Relaxed structures from a DFT study of an N dangling bond (backed by three Ga) near the interface of Al2O3 on Al0.25Ga0.75N(0001)

They can include metastable forms and reference structures, such as a clean host or a free molecule. Learned potentials proposed many of the starting structures, and made any amorphous part.

A reaction's end (Al71Ga56H5N75O79, net moment 1 μB), relaxed in r2SCAN under constraints:
286
Lattice="11.4785 0 0 -0.4415 11.47 0 -0.3357 -0.4538 23.5157" pbc="T T T"
N 3.49 0.882 0.011
N 5.569 3.177 0.041
N 8.716 2.398 0.148
N 2.523 3.998 0.121
N 10.941 4.796 0.119
N 7.837 5.494 0.068
N 0.8 10.082 0.058
N 4.706 6.289 0.206
N 6.915 8.591 0.186
N 6.535 0.162 0.316
N 1.73 7.073 0.28
N 10.034 7.843 0.327
N 3.945 9.326 0.256
N 9.11 10.918 0.327
N 0.355 1.681 0.464
Al 5.173 1.456 0.726
Ga 2.204 2.181 0.738
Ga 7.339 3.719 0.687
Ga 10.451 3.019 0.765
Ga 4.318 4.464 0.769
Ga 1.214 5.248 0.81
Ga 9.56 6.003 0.814
Ga 6.534 6.762 0.782
Al 3.481 7.571 0.847
Ga 2.562 10.621 0.759
Ga 10.947 11.304 0.824
Al 8.282 0.719 0.881
Ga 0.35 8.344 0.853
Ga 8.658 9.09 0.901
Al 5.661 9.835 0.861
N 5.167 1.389 2.673
N 2.162 2.171 2.723
N 10.498 2.976 2.727
N 7.389 3.724 2.689
N 4.309 4.49 2.729
N 6.516 6.796 2.738
N 3.391 7.557 2.735
N 5.655 9.89 2.748
N 2.546 10.666 2.723
N 8.235 0.681 2.761
N 1.233 5.3 2.762
N 9.604 6.014 2.768
N 0.388 8.3 2.794
N 8.716 9.088 2.818
N 10.939 11.352 2.773
Al 6.498 0.181 3.341
Al 3.444 0.926 3.345
Ga 0.36 1.694 3.347
Ga 5.63 3.191 3.321
Ga 3.864 9.361 3.348
Ga 8.721 2.473 3.363
Ga 2.544 3.978 3.354
Ga 10.943 4.75 3.39
Ga 7.824 5.499 3.36
Ga 4.747 6.282 3.354
Al 1.677 7.041 3.378
Ga 10.062 7.806 3.385
Ga 6.945 8.576 3.407
Ga 0.807 10.105 3.405
Ga 9.151 10.886 3.402
N 6.518 0.175 5.242
N 3.404 0.891 5.26
N 0.309 1.718 5.312
N 8.778 2.472 5.32
N 5.641 3.211 5.281
N 2.541 3.975 5.305
N 10.924 4.704 5.348
N 7.807 5.541 5.314
N 4.792 6.312 5.312
N 1.661 7.032 5.276
N 10.031 7.836 5.336
N 3.837 9.383 5.3
N 0.825 10.121 5.35
N 6.986 8.558 5.358
N 9.166 10.835 5.353
Ga 8.28 0.677 5.931
Ga 5.174 1.426 5.905
Ga 2.095 2.187 5.945
Al 10.502 2.954 5.948
Ga 7.411 3.731 5.921
Ga 4.318 4.504 5.893
Ga 9.602 6.023 5.924
Al 6.527 6.803 5.911
Ga 3.426 7.578 5.917
Ga 0.344 8.322 5.941
Al 8.731 9.082 5.935
Ga 5.63 9.865 5.916
Al 2.55 10.627 5.93
Ga 11.387 -0.085 5.961
Ga 1.22 5.253 5.956
N 4.271 4.493 7.834
N 6.534 6.805 7.798
N 8.753 9.095 7.83
N 2.568 10.604 7.829
N -0.058 -0.054 7.92
N 8.285 0.703 7.888
N 5.161 1.443 7.855
N 2.059 2.224 7.924
N 10.499 2.901 7.861
N 7.44 3.697 7.874
N 1.252 5.223 7.93
N 9.617 6.009 7.866
N 3.433 7.621 7.869
N 0.347 8.312 7.889
N 5.585 9.873 7.864
Ga 5.629 3.233 8.441
Ga 4.759 6.297 8.415
Ga 6.962 8.615 8.442
Ga 6.503 0.189 8.504
Ga 3.396 0.919 8.511
Al 0.332 1.686 8.543
Al 8.75 2.445 8.466
Al 2.574 3.966 8.479
Ga 10.907 4.716 8.507
Ga 7.84 5.521 8.47
Ga 1.68 7.05 8.509
Ga 10.057 7.79 8.509
Al 3.857 9.375 8.473
Ga 0.808 10.092 8.537
Ga 9.195 10.882 8.502
N 4.769 6.277 10.334
N 8.78 2.463 10.351
N 5.607 3.268 10.378
N 2.657 3.977 10.39
N 7.814 5.534 10.419
N 6.939 8.695 10.376
N 3.857 9.412 10.369
N 9.216 10.882 10.448
N 6.463 0.203 10.465
N 3.37 0.888 10.482
N 0.306 1.68 10.493
N 10.877 4.694 10.479
N 1.695 7.027 10.482
N 10.063 7.757 10.455
N 0.852 10.043 10.502
Ga 7.409 3.712 10.918
Ga 1.238 5.198 10.888
Ga 5.127 1.511 11.029
Al 10.461 2.927 11.047
Al 4.386 4.56 10.985
Ga 6.505 6.862 10.96
Ga 3.497 7.596 10.974
Ga 8.749 9.105 11.001
Al 5.597 9.906 10.991
Ga 8.281 0.681 11.068
Ga 2.087 2.227 11.065
Ga 0.341 8.255 11.144
Al 2.555 10.597 11.112
Ga -0.059 -0.186 11.185
Ga 9.542 6.007 11.175
H 8.31 0.684 12.602
O 4.751 4.764 12.744
O 1.171 4.988 12.718
O 6.601 7.339 12.726
O 5.341 9.906 12.73
O 4.741 2.021 12.85
O 7.345 3.365 12.752
O 3.877 7.477 12.777
O 9.07 8.96 12.823
O 10.414 2.974 12.872
O 2.594 10.781 12.907
O 1.877 2.421 12.987
O 9.007 6.106 13.007
O 0.237 7.873 13.045
O -0.242 10.726 12.989
Al 5.698 3.387 13.624
Al 8.16 7.644 13.555
Al 8.77 2.85 13.749
Al 0.522 3.562 13.668
Al 5.325 8.291 13.695
Al 3.996 6.029 13.799
Al 0.843 6.372 13.78
Al 4.172 10.737 13.833
Al 10.578 9.188 13.948
Al 3.325 2.167 13.986
Al 1.147 11.152 14.183
O 8.7 1.282 14.627
O -0.358 5.349 14.592
O 2.412 6.167 14.648
O 5.558 0.398 14.817
O 4.148 3.546 14.835
Al 9.34 5.704 14.795
O 6.969 8.562 14.752
O 5.106 6.771 14.917
O 4.247 9.305 14.864
O 3.11 0.686 14.992
O 9.609 7.603 14.983
O 0.451 0.801 15.059
O 6.691 2.912 15.085
O 9.035 3.952 15.055
O 0.756 9.645 15.115
O 9.481 10.194 15.117
Al 10.178 0.446 15.261
Al 7.054 1.088 15.439
O 0.873 3.354 15.4
O 7.528 5.851 15.518
Al 8.006 9.547 15.842
Al 6.515 7.234 16.008
Al 7.502 4.138 16.177
Al -0.108 4.746 16.325
Al 4.523 0.755 16.355
Al 2.362 6.353 16.416
O 7.275 11.014 16.413
Al 0.569 1.927 16.553
Al 4.353 3.868 16.578
Al 4.036 9.032 16.554
O 2.525 8.1 16.727
O 10.325 1.282 16.785
O 9.751 5.701 16.813
Al 0.997 9.108 16.765
O 0.742 6.153 16.866
Al 9.654 7.483 16.904
O 6.157 1.343 17.041
O 7.99 8.17 16.975
O 3.821 2.271 17.119
O 5.933 4.426 17.221
O 5.317 7.949 17.218
O 3.271 5.117 17.284
O 10.812 8.791 17.295
O 3.962 10.662 17.297
O -0.2 3.414 17.544
O 8.492 3.709 17.661
Al 7.171 0.295 17.936
Al 9.619 2.395 17.947
O 1.53 1.311 17.987
O 1.574 9.798 18.351
Al 9.069 5.26 18.546
O 8.495 1.123 18.644
Al 3.258 2.23 18.795
O 9.723 7.143 18.86
Al 5.071 7.582 18.938
Al 5.886 4.548 19.042
Al 10.277 9.212 18.974
Al 1.534 -0.101 19.095
O 5.91 10.71 19.091
O 2.103 3.592 19.191
Al 2.926 5.219 19.238
O 8.681 10.026 19.193
Al 4.096 10.57 19.215
O -0.629 10.931 19.197
Al 0.272 3.403 19.326
O 4.648 5.921 19.296
O 1.683 6.558 19.349
O 3.747 8.731 19.261
O 3.419 0.529 19.468
O 10.565 2.08 19.487
O 4.779 3.197 19.521
O 10.626 4.865 19.469
Al 1.952 8.36 19.523
Al 9.844 0.399 19.562
O 7.521 5.128 19.567
Al -0.188 6.582 19.687
Al 7.113 9.6 19.72
O 6.498 8.007 19.8
O 0.126 8.433 19.953
O 1.204 11.044 20.985
O 6.695 2 21.214
O 0.555 3.631 21.192
O 3.048 5.037 21.168
O 3.999 10.518 21.195
O 9.226 0.514 21.266
O 3.388 2.202 21.426
Al 5.207 2.856 21.404
O 5.786 4.677 21.421
O 2.056 8.537 21.353
Al 3.194 0.365 21.539
H 0.03 1.608 21.546
O 8.927 3.767 21.469
Al 7.58 5.043 21.506
O 10.802 6.299 21.453
O 7.231 9.663 21.493
O 8.009 6.837 21.605
O 4.823 7.552 21.597
O 10.014 9.195 21.615
Al 0.483 9.485 21.619
Al 10.575 4.486 21.724
Al 8.314 2.035 21.764
Al 2.234 3.565 21.755
Al 6.618 7.987 21.752
Al 4.464 5.811 21.854
Al 3.669 8.912 21.905
H 0.198 1.052 22.016
Al 9.614 7.464 22.015
Al 8.737 10.394 22.022
H 6.226 -0.313 22.805
H 1.364 6.643 22.774

A reaction's end (Al71Ga56H5N75O79, net moment 1 μB), relaxed in r2SCAN:
286
Lattice="11.4785 0 0 -0.4415 11.47 0 -0.3357 -0.4538 23.5157" pbc="T T T"
N 3.488 0.891 0.014
N 5.57 3.183 0.044
N 2.527 4.007 0.124
N 10.941 4.798 0.119
N 7.836 5.494 0.072
N 0.798 10.088 0.063
N 0.355 1.713 0.245
N 8.716 2.403 0.151
N 4.706 6.297 0.206
N 6.918 8.597 0.186
N 6.533 0.167 0.316
N 1.73 7.083 0.28
N 10.033 7.838 0.332
N 3.945 9.333 0.255
N 9.118 10.927 0.321
Al 5.173 1.462 0.729
Ga 2.187 2.191 0.737
Ga 7.34 3.721 0.693
Ga 10.459 3.02 0.768
Ga 4.318 4.471 0.771
Ga 1.213 5.257 0.808
Ga 9.561 6 0.818
Ga 6.535 6.767 0.782
Al 3.48 7.578 0.847
Ga 2.561 10.626 0.758
Ga 10.957 11.349 0.802
Al 8.283 0.72 0.876
Ga 0.347 8.352 0.853
Ga 8.665 9.098 0.896
Al 5.662 9.84 0.86
N 5.166 1.395 2.674
N 2.152 2.174 2.71
N 10.504 2.976 2.718
N 7.39 3.728 2.692
N 4.309 4.495 2.73
N 6.517 6.802 2.738
N 3.39 7.563 2.735
N 5.655 9.896 2.747
N 2.546 10.673 2.721
N 10.944 11.375 2.749
N 8.236 0.685 2.757
N 1.232 5.307 2.761
N 9.604 6.015 2.77
N 0.387 8.309 2.794
N 8.719 9.095 2.814
Al 6.499 0.186 3.339
Al 3.439 0.934 3.34
Ga 5.631 3.196 3.322
Ga 2.543 3.981 3.348
Ga 3.863 9.368 3.347
Ga 0.36 1.702 3.354
Ga 8.725 2.476 3.359
Ga 10.943 4.751 3.387
Ga 7.824 5.504 3.361
Ga 4.746 6.288 3.353
Al 1.676 7.048 3.376
Ga 10.062 7.81 3.382
Ga 6.947 8.583 3.404
Ga 0.802 10.118 3.395
Ga 9.16 10.895 3.391
N 6.518 0.181 5.24
N 3.402 0.897 5.256
N 0.309 1.724 5.314
N 8.779 2.477 5.318
N 5.641 3.216 5.281
N 2.54 3.979 5.301
N 10.924 4.708 5.346
N 7.807 5.546 5.315
N 4.792 6.317 5.311
N 1.661 7.038 5.275
N 10.031 7.841 5.334
N 3.836 9.389 5.299
N 0.823 10.129 5.343
N 9.169 10.841 5.345
N 6.986 8.564 5.356
Ga 8.282 0.681 5.926
Ga 5.173 1.431 5.903
Ga 2.095 2.193 5.945
Al 10.501 2.959 5.949
Ga 7.412 3.734 5.919
Ga 4.317 4.509 5.891
Ga 9.602 6.028 5.921
Al 6.527 6.808 5.909
Ga 3.426 7.583 5.915
Ga 0.344 8.329 5.936
Al 8.732 9.088 5.93
Ga 5.63 9.87 5.913
Al 2.548 10.633 5.925
Ga 11.386 -0.08 5.96
Ga 1.22 5.258 5.953
N 4.27 4.497 7.832
N 6.533 6.809 7.797
N 8.753 9.099 7.826
N 2.567 10.608 7.826
N -0.058 -0.049 7.919
N 8.285 0.707 7.886
N 5.16 1.447 7.854
N 2.058 2.229 7.924
N 10.498 2.905 7.86
N 7.439 3.7 7.872
N 1.252 5.227 7.929
N 9.617 6.014 7.864
N 3.432 7.625 7.868
N 0.347 8.317 7.886
N 5.584 9.877 7.863
Ga 5.629 3.237 8.439
Ga 4.758 6.301 8.413
Ga 6.963 8.62 8.44
Ga 6.502 0.193 8.502
Ga 3.396 0.923 8.51
Al 0.331 1.69 8.542
Al 8.749 2.449 8.464
Al 2.573 3.971 8.478
Ga 10.907 4.721 8.505
Ga 7.84 5.525 8.467
Ga 1.679 7.055 8.506
Ga 10.057 7.795 8.506
Al 3.856 9.38 8.471
Ga 0.808 10.097 8.535
Ga 9.194 10.885 8.5
N 8.779 2.466 10.349
N 4.768 6.281 10.332
N 5.606 3.272 10.376
N 2.655 3.981 10.389
N 7.814 5.537 10.417
N 6.939 8.698 10.375
N 3.856 9.416 10.368
N 9.215 10.884 10.447
N 6.461 0.206 10.464
N 3.369 0.891 10.482
N 0.305 1.683 10.493
N 10.877 4.697 10.478
N 1.694 7.031 10.481
N 10.063 7.76 10.454
N 0.852 10.047 10.501
Ga 7.408 3.716 10.916
Ga 1.237 5.202 10.887
Ga 5.125 1.515 11.029
Al 10.46 2.931 11.045
Al 4.385 4.564 10.984
Ga 6.504 6.864 10.957
Ga 3.496 7.599 10.974
Ga 8.748 9.108 11.001
Al 5.597 9.908 10.989
Ga 8.28 0.684 11.066
Ga 2.086 2.231 11.064
Ga 0.341 8.258 11.144
Al 2.554 10.6 11.111
Ga -0.059 -0.183 11.184
Ga 9.542 6.01 11.172
H 8.31 0.687 12.6
O 4.748 4.767 12.743
O 1.168 4.993 12.718
O 6.601 7.337 12.725
O 5.343 9.902 12.729
O 4.738 2.027 12.849
O 7.342 3.368 12.751
O 3.875 7.476 12.778
O 9.069 8.958 12.823
O 10.411 2.977 12.871
O 2.595 10.785 12.909
O 1.874 2.427 12.985
O 9.008 6.105 13.006
O 0.237 7.876 13.046
O -0.243 10.725 12.987
Al 5.696 3.392 13.623
Al 8.16 7.642 13.555
Al 8.767 2.85 13.746
Al 0.519 3.566 13.667
Al 5.326 8.286 13.695
Al 3.992 6.028 13.801
Al 0.841 6.375 13.782
Al 4.175 10.73 13.828
Al 10.576 9.19 13.946
Al 3.321 2.172 13.985
Al 1.145 11.157 14.183
O 8.692 1.28 14.62
O -0.359 5.351 14.595
O 2.409 6.169 14.653
O 5.547 0.4 14.812
O 4.145 3.552 14.835
Al 9.339 5.701 14.794
O 6.969 8.556 14.754
O 5.105 6.768 14.919
O 4.248 9.302 14.864
O 3.098 0.698 14.997
O 0.442 0.806 15.048
O 9.607 7.599 14.985
O 6.686 2.914 15.085
O 9.033 3.949 15.054
O 0.754 9.651 15.119
O 9.479 10.192 15.117
Al 10.171 0.446 15.252
Al 7.046 1.087 15.433
O 0.87 3.358 15.399
O 7.529 5.85 15.519
Al 8.005 9.542 15.842
Al 6.513 7.231 16.011
Al 7.502 4.138 16.179
Al -0.11 4.744 16.331
Al 4.512 0.758 16.351
Al 2.359 6.353 16.421
O 7.265 11.009 16.405
Al 0.56 1.931 16.543
Al 4.353 3.873 16.578
Al 4.034 9.031 16.554
O 2.521 8.101 16.73
O 10.317 1.282 16.775
O 9.751 5.693 16.817
Al 0.993 9.109 16.767
O 0.741 6.15 16.875
Al 9.653 7.474 16.905
O 6.15 1.342 17.035
O 7.991 8.167 16.979
O 3.819 2.277 17.123
O 5.932 4.431 17.222
O 5.314 7.949 17.221
O 3.268 5.117 17.291
O 10.81 8.781 17.298
O 3.957 10.663 17.294
O -0.203 3.411 17.547
O 8.489 3.705 17.664
Al 7.161 0.29 17.928
Al 9.614 2.387 17.943
O 1.52 1.321 17.974
O 1.573 9.805 18.352
O 8.487 1.113 18.632
Al 9.076 5.249 18.556
Al 3.271 2.243 18.803
O 9.726 7.123 18.865
Al 5.068 7.587 18.944
Al 5.886 4.554 19.043
Al 10.273 9.203 18.976
Al 1.528 -0.085 19.071
O 5.904 10.711 19.09
O 2.099 3.591 19.209
Al 2.924 5.221 19.243
O 8.68 10.025 19.199
Al 4.09 10.575 19.211
O -0.63 10.924 19.18
Al 0.272 3.366 19.335
O 4.645 5.925 19.303
O 3.743 8.737 19.264
O 1.685 6.564 19.359
O 3.413 0.537 19.461
O 10.558 2.058 19.478
O 4.778 3.205 19.522
O 10.64 4.843 19.491
Al 1.946 8.369 19.527
Al 9.836 0.391 19.552
O 7.522 5.124 19.571
Al -0.183 6.574 19.696
Al 7.109 9.609 19.729
O 6.496 8.015 19.805
O 0.123 8.433 19.951
O 1.635 -0.367 20.983
O 6.688 2.004 21.215
O 0.536 3.52 21.221
O 3.034 5.041 21.175
O 3.992 10.532 21.193
O 9.212 0.527 21.258
O 3.399 2.211 21.429
Al 5.208 2.867 21.416
O 5.779 4.682 21.425
O 2.043 8.585 21.35
O 8.92 3.764 21.471
Al 7.575 5.04 21.512
O 10.812 6.276 21.46
O 7.238 9.672 21.499
Al 3.209 0.387 21.551
O 7.999 6.827 21.607
O 4.816 7.561 21.596
O 9.989 9.14 21.605
Al 0.451 9.505 21.628
H -0.088 -0.097 21.705
Al 10.581 4.456 21.719
Al 8.304 2.04 21.768
Al 2.228 3.559 21.758
Al 6.619 7.993 21.755
Al 4.456 5.818 21.854
Al 3.664 8.924 21.905
Al 9.609 7.429 22.021
Al 8.763 10.393 22.015
H 0.004 1.25 22.738
H 6.228 -0.307 22.805
H 1.359 6.651 22.774

A reaction's end (Al71Ga56H5N75O79, net moment 1 μB), relaxed in HSE06:
286
Lattice="11.4785 0 0 -0.4415 11.47 0 -0.3357 -0.4538 23.5157" pbc="T T T"
N 3.488 0.884 0.011
N 5.565 3.181 0.048
N 2.522 3.999 0.118
N 10.938 4.801 0.124
N 7.833 5.497 0.075
N 0.798 10.086 0.06
N 8.711 2.403 0.155
N 4.702 6.292 0.21
N 6.913 8.595 0.189
N 6.532 0.164 0.322
N 1.727 7.077 0.287
N 10.031 7.848 0.329
N 3.941 9.329 0.256
N 9.109 10.923 0.326
N 0.349 1.693 0.467
Al 5.17 1.459 0.729
Ga 2.204 2.185 0.738
Ga 7.334 3.722 0.69
Ga 10.441 3.03 0.774
Ga 4.312 4.468 0.77
Ga 1.214 5.251 0.81
Ga 9.557 6.008 0.814
Ga 6.529 6.767 0.784
Ga 2.56 10.624 0.76
Ga 10.945 11.311 0.823
Al 8.279 0.721 0.884
Al 3.478 7.575 0.851
Ga 0.348 8.348 0.856
Ga 8.655 9.096 0.901
Al 5.658 9.837 0.864
N 5.164 1.393 2.675
N 2.16 2.174 2.723
N 10.495 2.98 2.731
N 7.386 3.727 2.692
N 4.306 4.493 2.731
N 6.513 6.8 2.739
N 3.389 7.561 2.738
N 2.543 10.669 2.723
N 8.234 0.683 2.763
N 1.23 5.301 2.763
N 9.601 6.017 2.769
N 0.385 8.305 2.797
N 8.714 9.091 2.818
N 5.651 9.891 2.751
N 10.937 11.356 2.773
Al 6.495 0.183 3.34
Al 3.44 0.928 3.345
Ga 0.357 1.697 3.347
Ga 5.627 3.195 3.321
Ga 3.86 9.367 3.349
Ga 8.718 2.476 3.364
Ga 2.543 3.981 3.355
Ga 10.94 4.755 3.391
Ga 7.821 5.503 3.36
Ga 4.744 6.285 3.355
Al 1.674 7.044 3.378
Ga 10.059 7.809 3.385
Ga 6.943 8.579 3.407
Ga 0.805 10.111 3.406
Ga 9.15 10.887 3.402
N 6.516 0.179 5.241
N 3.401 0.895 5.261
N 0.307 1.722 5.311
N 8.774 2.476 5.321
N 5.638 3.214 5.281
N 2.538 3.978 5.305
N 10.921 4.709 5.348
N 7.805 5.544 5.314
N 4.789 6.315 5.312
N 1.659 7.035 5.277
N 10.029 7.839 5.336
N 3.834 9.387 5.3
N 0.822 10.125 5.35
N 6.983 8.562 5.358
N 9.165 10.838 5.353
Ga 8.279 0.68 5.929
Ga 5.171 1.429 5.902
Ga 2.09 2.191 5.944
Al 10.499 2.957 5.946
Ga 7.408 3.734 5.92
Ga 4.315 4.507 5.893
Ga 9.598 6.027 5.924
Al 6.525 6.806 5.91
Ga 3.424 7.582 5.915
Ga 0.342 8.326 5.939
Al 8.729 9.085 5.934
Ga 5.627 9.869 5.913
Al 2.547 10.63 5.928
Ga 11.384 -0.08 5.961
Ga 1.218 5.255 5.955
N 4.268 4.496 7.833
N 6.531 6.808 7.798
N 8.751 9.099 7.829
N 2.565 10.607 7.827
N -0.059 -0.05 7.92
N 8.282 0.706 7.886
N 5.158 1.446 7.853
N 2.056 2.228 7.922
N 10.497 2.905 7.858
N 7.435 3.702 7.872
N 1.249 5.227 7.929
N 9.615 6.013 7.865
N 3.43 7.623 7.868
N 0.346 8.315 7.887
N 5.583 9.877 7.861
Ga 5.625 3.236 8.439
Ga 4.756 6.299 8.414
Ga 6.959 8.619 8.438
Ga 6.499 0.193 8.501
Ga 3.394 0.922 8.508
Al 0.328 1.69 8.541
Al 8.747 2.45 8.459
Al 2.57 3.97 8.478
Ga 10.904 4.719 8.504
Ga 7.838 5.524 8.468
Ga 1.678 7.054 8.507
Ga 10.056 7.794 8.505
Al 3.855 9.379 8.467
Ga 0.807 10.095 8.534
Ga 9.193 10.887 8.499
N 8.777 2.472 10.341
N 4.769 6.279 10.333
N 5.603 3.271 10.375
N 2.652 3.981 10.389
N 7.81 5.538 10.416
N 6.938 8.7 10.371
N 3.854 9.415 10.363
N 9.215 10.885 10.446
N 6.461 0.208 10.462
N 3.367 0.892 10.477
N 0.303 1.683 10.493
N 10.874 4.7 10.474
N 1.694 7.029 10.48
N 10.061 7.761 10.451
N 0.85 10.044 10.499
Ga 7.405 3.717 10.915
Ga 1.234 5.2 10.887
Ga 5.123 1.513 11.023
Al 10.458 2.933 11.04
Al 4.384 4.562 10.984
Ga 6.503 6.868 10.957
Ga 3.496 7.599 10.968
Ga 8.747 9.109 10.998
Al 5.593 9.91 10.985
Ga 8.282 0.69 11.054
Ga 2.085 2.23 11.063
Ga 0.34 8.255 11.142
Al 2.553 10.601 11.106
Ga -0.059 -0.183 11.181
Ga 9.538 6.012 11.17
H 8.319 0.718 12.594
O 7.338 3.366 12.747
O 4.741 4.76 12.749
O 1.156 4.987 12.716
O 6.606 7.352 12.72
O 5.332 9.912 12.725
O 4.742 2.018 12.842
O 3.885 7.483 12.769
O 9.076 8.96 12.819
O 10.408 2.976 12.866
O 2.592 10.784 12.901
O 1.881 2.426 12.986
O 9.006 6.115 13.004
O 0.239 7.871 13.043
O -0.238 10.726 12.986
Al 5.694 3.379 13.623
Al 8.164 7.65 13.553
Al 8.76 2.851 13.746
Al 0.515 3.559 13.662
Al 5.328 8.299 13.689
Al 4.003 6.042 13.79
Al 0.84 6.369 13.781
Al 4.165 10.741 13.832
Al 10.582 9.192 13.942
Al 3.33 2.155 13.979
Al 1.145 11.145 14.183
O 8.704 1.281 14.621
O -0.364 5.355 14.592
O 2.418 6.164 14.638
O 6.975 8.565 14.747
O 5.559 0.399 14.813
O 4.158 3.52 14.841
Al 9.335 5.709 14.792
O 5.111 6.783 14.908
O 4.251 9.309 14.861
O 3.118 0.674 14.983
O 9.028 3.959 15.046
O 9.599 7.605 14.984
O 0.456 0.795 15.065
O 6.702 2.909 15.078
O 0.752 9.638 15.114
O 9.489 10.197 15.11
Al 10.181 0.448 15.258
Al 7.059 1.083 15.431
O 0.848 3.351 15.395
O 7.527 5.854 15.529
Al 8.019 9.543 15.831
Al 6.518 7.243 16
Al 7.506 4.139 16.175
Al -0.114 4.745 16.322
Al 4.531 0.747 16.351
Al 2.367 6.342 16.409
O 7.286 11.01 16.4
Al 4.037 9.026 16.549
Al 0.564 1.93 16.555
Al 4.358 3.852 16.582
O 2.527 8.092 16.716
O 10.326 1.29 16.776
O 9.751 5.698 16.814
O 0.747 6.151 16.849
Al 0.994 9.089 16.759
Al 9.648 7.478 16.906
O 6.165 1.33 17.032
O 7.99 8.176 16.972
O 3.827 2.257 17.127
O 5.934 4.411 17.224
O 5.317 7.946 17.217
O 3.271 5.104 17.28
O 10.809 8.782 17.297
O 3.964 10.655 17.295
O -0.193 3.418 17.549
O 8.496 3.708 17.659
Al 7.179 0.282 17.924
Al 9.621 2.393 17.945
O 1.528 1.313 17.989
O 1.567 9.785 18.344
Al 9.072 5.252 18.549
O 8.499 1.11 18.634
Al 3.257 2.227 18.8
O 9.723 7.131 18.857
Al 5.068 7.583 18.937
Al 5.884 4.547 19.042
Al 10.284 9.216 18.973
Al 1.538 -0.108 19.082
O 5.914 10.704 19.083
O 2.102 3.586 19.207
Al 2.927 5.214 19.239
O 8.688 10.022 19.21
Al 4.098 10.564 19.209
O -0.626 10.933 19.199
Al 0.268 3.393 19.336
O 4.646 5.921 19.29
O 1.677 6.555 19.347
O 3.742 8.729 19.259
O 3.416 0.521 19.465
O 10.556 2.08 19.481
O 4.776 3.201 19.526
O 10.625 4.86 19.478
Al 1.948 8.356 19.523
Al 9.845 0.404 19.566
O 7.52 5.12 19.57
Al -0.194 6.577 19.689
Al 7.115 9.601 19.724
O 6.488 8.015 19.807
O 0.122 8.429 19.956
O 1.208 11.036 20.979
O 6.694 2.014 21.225
O 0.548 3.622 21.201
O 3.05 5.035 21.169
O 3.998 10.515 21.191
O 9.227 0.521 21.271
O 3.39 2.197 21.424
Al 5.205 2.864 21.409
O 5.782 4.681 21.426
O 2.054 8.536 21.351
Al 3.201 0.361 21.537
O 8.923 3.77 21.481
Al 7.576 5.043 21.511
O 10.793 6.298 21.454
O 7.234 9.663 21.496
O 8.003 6.838 21.609
O 4.82 7.552 21.601
O 10.017 9.196 21.623
Al 0.482 9.477 21.622
H 0.402 0.922 21.668
Al 2.232 3.561 21.747
Al 10.573 4.486 21.725
Al 8.31 2.04 21.772
Al 6.614 7.989 21.756
H 0.023 1.507 21.94
Al 4.461 5.811 21.858
Al 3.666 8.911 21.904
Al 9.608 7.465 22.017
Al 8.739 10.396 22.02
H 6.224 -0.313 22.814
H 1.366 6.649 22.784
